Relaxed structures: Pnnm RuAs2(001) on I-42d CuGaSe2(101)

2 cells of RuAs2(001) on 2 of CuGaSe2(101), with [100] along [010]; the film is strained by +3.1% and −0.1% in the plane and −1.1% along its normal. The learned potential PET-MAD placed the film on the substrate, for up to three pairs of terminations. DFT then relaxed up to 6 Å on each side of the interface, with the rest of the substrate held and the rest of the film rigid, and the same atoms of each slab alone.

The interface (60 As, 20 Cu, 20 Ga, 30 Ru and 40 Se atoms), relaxed in r2SCAN+rVV10:
170
Lattice="5.5943 0 0 0 12.3769 0 0 0 60.48" pbc="T T F"
Se 4.212 5.305 7.161
Se 1.415 11.493 7.161
Se 1.314 2.914 8.172
Se 4.111 9.103 8.172
Ga 2.404 0.838 8.35
Ga 5.201 7.027 8.35
Ga 2.785 4.657 8.946
Ga 5.582 10.845 8.946
Se 4.281 0.423 9.725
Se 1.484 6.612 9.725
Cu 0.112 2.336 10.166
Cu 2.91 8.524 10.166
Se 4.198 4.105 10.863
Se 1.401 10.294 10.863
Cu 5.562 5.978 11.479
Cu 2.765 12.167 11.479
Se 1.393 1.666 12.097
Se 4.191 7.855 12.097
Ga 2.797 3.527 12.738
Ga 0 9.715 12.738
Se 1.377 5.39 13.362
Se 4.174 11.579 13.362
Ga 0 1.065 13.985
Ga 2.797 7.253 13.985
Se 4.196 2.938 14.628
Se 1.399 9.126 14.628
Cu 0 4.791 15.233
Cu 2.797 10.98 15.233
Se 1.42 0.466 15.857
Se 4.217 6.654 15.857
Cu 2.797 2.329 16.48
Cu 0 8.518 16.48
Se 1.399 4.183 17.085
Se 4.196 10.371 17.085
Ga 2.797 6.055 17.728
Ga 0 12.244 17.728
Se 4.174 1.73 18.352
Se 1.377 7.919 18.352
Ga 0 3.593 18.976
Ga 2.797 9.782 18.976
Se 4.196 5.466 19.619
Se 1.399 11.655 19.619
Cu 2.797 1.131 20.223
Cu 0 7.32 20.223
Se 1.42 2.994 20.847
Se 4.217 9.183 20.847
Cu 2.797 4.858 21.471
Cu 0 11.046 21.471
Se 4.196 0.523 22.075
Se 1.399 6.711 22.075
Ga 0 2.396 22.718
Ga 2.797 8.584 22.718
Se 4.174 4.259 23.342
Se 1.377 10.447 23.342
Ga 0 6.122 23.966
Ga 2.797 12.31 23.966
Se 1.399 1.806 24.609
Se 4.196 7.995 24.609
Cu 2.797 3.66 25.213
Cu 0 9.848 25.213
Se 1.42 5.523 25.837
Se 4.217 11.711 25.837
Cu 5.591 1.208 26.484
Cu 2.827 7.359 26.474
Se 1.43 9.225 27.005
Se 4.136 3.029 27.092
Ga 0.006 4.867 27.671
Ga 2.792 11.095 27.689
Se 4.242 6.744 28.307
Se 1.391 0.592 28.354
Ga 0.104 8.614 28.938
Ga 2.769 2.472 29.059
Se 4.309 10.533 29.525
Se 1.289 4.326 29.636
Cu 5.311 0.273 29.959
Cu 3.34 5.714 30.271
Se 1.686 7.671 30.474
Se 4.084 1.958 30.982
Cu 2.707 9.774 31.048
Cu 5.133 4.239 31.45
As 3.281 5.373 32.606
Ru 2.361 1.447 32.812
As 1.433 3.669 32.822
Ru 2.247 7.696 32.838
As 3.164 11.488 32.773
As 1.333 9.94 32.999
As 0.471 0.603 34.15
As 4.116 2.242 34.216
Ru 5.091 4.522 34.184
As 0.48 6.803 34.162
As 4.09 8.427 34.21
Ru 5.029 10.705 34.268
Ru 2.273 1.404 35.71
As 1.336 3.686 35.699
As 3.273 5.328 35.681
Ru 2.287 7.588 35.737
As 3.233 11.517 35.723
As 1.314 9.863 35.765
As 0.443 0.59 37.171
As 4.119 2.228 37.169
Ru 5.093 4.503 37.162
As 0.454 6.772 37.167
As 4.124 8.412 37.181
Ru 5.08 10.691 37.184
Ru 2.284 1.406 38.657
As 1.33 3.684 38.656
As 3.245 5.327 38.658
Ru 2.284 7.595 38.657
As 1.33 9.872 38.656
As 3.245 11.515 38.658
As 0.446 0.585 40.135
As 4.122 2.228 40.137
Ru 5.084 4.505 40.135
As 0.446 6.773 40.135
As 4.122 8.416 40.137
Ru 5.084 10.693 40.135
Ru 2.284 1.406 41.615
As 1.33 3.684 41.615
As 3.245 5.327 41.616
Ru 2.284 7.595 41.615
As 1.33 9.872 41.615
As 3.245 11.515 41.616
As 0.446 0.585 43.093
As 4.122 2.228 43.095
Ru 5.084 4.505 43.094
As 0.446 6.773 43.093
As 4.122 8.416 43.095
Ru 5.084 10.693 43.094
Ru 2.284 1.406 44.574
As 1.33 3.684 44.573
As 3.245 5.327 44.574
Ru 2.284 7.595 44.574
As 1.33 9.872 44.573
As 3.245 11.515 44.574
As 0.446 0.585 46.051
As 4.122 2.228 46.053
Ru 5.084 4.505 46.052
As 0.446 6.773 46.051
As 4.122 8.416 46.053
Ru 5.084 10.693 46.052
Ru 2.284 1.406 47.532
As 1.33 3.684 47.531
As 3.245 5.327 47.533
Ru 2.284 7.595 47.532
As 1.33 9.872 47.531
As 3.245 11.515 47.533
As 0.452 0.589 49.011
As 4.121 2.227 49.011
Ru 5.085 4.504 49.019
As 0.452 6.777 49.011
As 4.121 8.415 49.011
Ru 5.085 10.693 49.019
Ru 2.288 1.407 50.457
As 1.339 3.674 50.479
As 3.238 5.334 50.48
Ru 2.288 7.596 50.457
As 1.339 9.863 50.479
As 3.238 11.522 50.48
Ru 5.089 4.503 51.949
Ru 5.089 10.691 51.949
As 0.451 0.591 51.991
As 4.125 2.225 51.991
As 0.451 6.779 51.991
As 4.125 8.414 51.991
Ru 2.286 1.408 53.259
As 3.193 5.351 53.35
Ru 2.286 7.597 53.259
As 3.193 11.54 53.35
As 1.383 3.653 53.351
As 1.383 9.842 53.351

The strained slab of Pnnm RuAs2(001) alone (60 As and 30 Ru atoms), relaxed in r2SCAN+rVV10:
90
Lattice="5.5943 0 0 0 12.3769 0 0 0 33.6" pbc="T T F"
As 1.405 3.624 6.515
As 3.217 5.341 6.514
As 1.405 9.812 6.515
As 3.217 11.529 6.514
Ru 2.312 1.388 6.574
Ru 2.312 7.577 6.575
As 0.508 0.556 7.897
As 4.114 2.22 7.897
Ru 5.108 4.482 7.938
As 0.508 6.745 7.897
As 4.114 8.409 7.897
Ru 5.108 10.671 7.938
Ru 2.311 1.388 9.433
As 1.35 3.659 9.402
As 3.271 5.306 9.402
Ru 2.311 7.577 9.433
As 1.35 9.847 9.402
As 3.271 11.494 9.402
As 0.474 0.565 10.882
As 4.146 2.211 10.884
Ru 5.107 4.483 10.877
As 0.474 6.754 10.882
As 4.146 8.399 10.884
Ru 5.107 10.671 10.877
Ru 2.308 1.386 12.362
As 1.354 3.664 12.362
As 3.27 5.307 12.363
Ru 2.308 7.574 12.362
As 1.354 9.852 12.362
As 3.27 11.495 12.363
As 0.47 0.564 13.84
As 4.147 2.208 13.842
Ru 5.108 4.484 13.841
As 0.47 6.753 13.84
As 4.147 8.396 13.842
Ru 5.108 10.673 13.841
Ru 2.308 1.386 15.321
As 1.354 3.664 15.32
As 3.27 5.307 15.322
Ru 2.308 7.574 15.321
As 1.354 9.852 15.32
As 3.27 11.495 15.322
As 0.47 0.564 16.798
As 4.147 2.208 16.8
Ru 5.108 4.484 16.799
As 0.47 6.753 16.798
As 4.147 8.396 16.8
Ru 5.108 10.673 16.799
Ru 2.308 1.386 18.279
As 1.354 3.664 18.278
As 3.27 5.307 18.28
Ru 2.308 7.574 18.279
As 1.354 9.852 18.278
As 3.27 11.495 18.28
As 0.47 0.564 19.757
As 4.147 2.208 19.759
Ru 5.108 4.484 19.757
As 0.47 6.753 19.757
As 4.147 8.396 19.759
Ru 5.108 10.673 19.757
Ru 2.308 1.386 21.237
As 1.354 3.664 21.236
As 3.27 5.307 21.238
Ru 2.308 7.574 21.237
As 1.354 9.852 21.236
As 3.27 11.495 21.238
As 0.476 0.569 22.717
As 4.145 2.207 22.716
Ru 5.109 4.484 22.724
As 0.476 6.757 22.717
As 4.145 8.395 22.716
Ru 5.109 10.673 22.724
Ru 2.312 1.387 24.162
As 1.364 3.654 24.184
As 3.263 5.314 24.185
Ru 2.312 7.576 24.162
As 1.364 9.843 24.184
As 3.263 11.502 24.185
As 0.476 0.571 25.696
As 4.149 2.205 25.696
Ru 5.113 4.483 25.655
As 0.476 6.759 25.696
As 4.149 8.393 25.696
Ru 5.113 10.671 25.655
Ru 2.311 1.388 26.965
Ru 2.311 7.577 26.965
As 1.408 3.633 27.056
As 3.218 5.331 27.055
As 1.408 9.822 27.056
As 3.218 11.52 27.055

The interface (60 As, 20 Cu, 20 Ga, 30 Ru and 40 Se atoms), relaxed in r2SCAN+rVV10:
170
Lattice="5.5943 0 0 0 12.3769 0 0 0 60.48" pbc="T T F"
Se 3.815 1.667 7.197
Se 1.018 7.855 7.197
Cu 5.514 0.382 7.887
Cu 2.717 6.571 7.887
Cu 5.272 2.949 8.483
Cu 2.475 9.137 8.483
Se 4.3 5.226 8.78
Se 1.503 11.415 8.78
Ga 2.882 1.01 9.288
Ga 0.085 7.199 9.288
Se 1.42 2.841 10.033
Se 4.217 9.029 10.033
Ga 2.802 4.752 10.63
Ga 0.004 10.941 10.63
Se 4.192 0.419 11.268
Se 1.395 6.607 11.268
Cu 5.589 2.265 11.872
Cu 2.792 8.454 11.872
Se 4.217 4.126 12.495
Se 1.42 10.314 12.495
Cu 0 5.989 13.119
Cu 2.797 12.177 13.119
Se 1.399 1.654 13.724
Se 4.196 7.842 13.724
Ga 2.797 3.527 14.367
Ga 0 9.715 14.367
Se 1.377 5.39 14.991
Se 4.174 11.579 14.991
Ga 0 1.065 15.614
Ga 2.797 7.253 15.614
Se 4.196 2.938 16.257
Se 1.399 9.126 16.257
Cu 0 4.791 16.862
Cu 2.797 10.98 16.862
Se 1.42 0.466 17.486
Se 4.217 6.654 17.486
Cu 2.797 2.329 18.109
Cu 0 8.518 18.109
Se 1.399 4.183 18.714
Se 4.196 10.371 18.714
Ga 2.797 6.055 19.357
Ga 0 12.244 19.357
Se 4.174 1.73 19.981
Se 1.377 7.919 19.981
Ga 0 3.593 20.605
Ga 2.797 9.782 20.605
Se 4.196 5.466 21.248
Se 1.399 11.655 21.248
Cu 2.797 1.131 21.852
Cu 0 7.32 21.852
Se 1.42 2.994 22.476
Se 4.217 9.183 22.476
Cu 2.797 4.858 23.1
Cu 0 11.046 23.1
Se 4.196 0.523 23.704
Se 1.399 6.711 23.704
Ga 0 2.396 24.347
Ga 2.797 8.584 24.347
Se 4.174 4.259 24.971
Se 1.377 10.447 24.971
Ga 0 6.122 25.595
Ga 2.797 12.31 25.595
Se 4.224 8.016 26.23
Se 1.343 1.742 26.276
Cu 2.732 3.608 26.769
Cu 5.573 9.91 26.872
Se 1.461 5.532 27.387
Se 4.145 11.737 27.529
Cu 2.849 7.369 28.058
Cu 0.091 1.16 28.302
Se 4.165 2.996 28.57
Se 1.386 9.149 28.697
Ga 5.587 4.815 29.147
Ga 2.56 11.161 29.359
Se 4.107 6.606 29.945
Se 1.598 0.852 30.161
Ga 0.179 8.223 30.601
Se 4.592 10.793 30.724
Ga 3.474 2.891 30.944
Se 1.371 4.28 31.005
As 0.703 1.122 32.634
Ru 5.261 3.38 32.7
As 0.705 7.194 32.705
Ru 5.266 9.553 32.738
As 4.324 5.622 32.75
As 4.388 11.884 32.84
As 3.44 2.541 34.068
As 1.508 4.177 34.134
As 3.498 8.695 34.093
As 1.509 10.351 34.108
Ru 2.464 0.262 34.168
Ru 2.514 6.438 34.197
As 0.641 1.074 35.626
Ru 5.285 3.341 35.631
As 0.674 7.262 35.645
As 4.348 5.613 35.654
Ru 5.301 9.53 35.652
As 4.318 11.797 35.667
Ru 2.485 0.253 37.099
As 3.452 2.527 37.088
As 1.529 4.159 37.096
Ru 2.507 6.435 37.111
As 3.458 8.709 37.097
As 1.537 10.351 37.105
As 0.657 1.073 38.585
Ru 5.289 3.34 38.584
As 4.335 5.618 38.584
As 0.657 7.261 38.585
Ru 5.289 9.529 38.584
As 4.335 11.807 38.584
Ru 2.495 0.25 40.062
As 3.451 2.519 40.062
As 1.534 4.162 40.064
Ru 2.495 6.439 40.062
As 3.451 8.707 40.062
As 1.534 10.351 40.064
As 0.657 1.073 41.543
Ru 5.289 3.34 41.542
As 4.335 5.618 41.542
As 0.657 7.261 41.543
Ru 5.289 9.529 41.542
As 4.335 11.807 41.542
Ru 2.495 0.25 43.021
As 3.451 2.519 43.02
As 1.534 4.162 43.022
Ru 2.495 6.439 43.021
As 3.451 8.707 43.02
As 1.534 10.351 43.022
As 0.657 1.073 44.502
Ru 5.289 3.34 44.501
As 4.335 5.618 44.5
As 0.657 7.261 44.502
Ru 5.289 9.529 44.501
As 4.335 11.807 44.5
Ru 2.495 0.25 45.979
As 3.451 2.519 45.979
As 1.534 4.162 45.98
Ru 2.495 6.439 45.979
As 3.451 8.707 45.979
As 1.534 10.351 45.98
As 0.657 1.073 47.46
Ru 5.289 3.34 47.459
As 4.335 5.618 47.458
As 0.657 7.261 47.46
Ru 5.289 9.529 47.459
As 4.335 11.807 47.458
Ru 2.496 0.25 48.946
As 3.458 2.523 48.938
As 1.532 4.161 48.938
Ru 2.496 6.439 48.946
As 3.458 8.712 48.938
As 1.532 10.35 48.938
As 0.649 1.08 50.407
Ru 5.294 3.342 50.384
As 4.345 5.609 50.406
As 0.649 7.268 50.407
Ru 5.294 9.53 50.384
As 4.345 11.797 50.406
Ru 2.5 0.249 51.877
As 3.457 2.525 51.918
As 1.536 4.16 51.918
Ru 2.5 6.437 51.877
As 3.457 8.713 51.918
As 1.536 10.348 51.918
Ru 5.292 3.343 53.187
Ru 5.292 9.531 53.187
As 0.604 1.097 53.277
As 4.389 5.588 53.278
As 0.604 7.286 53.277
As 4.389 11.776 53.278
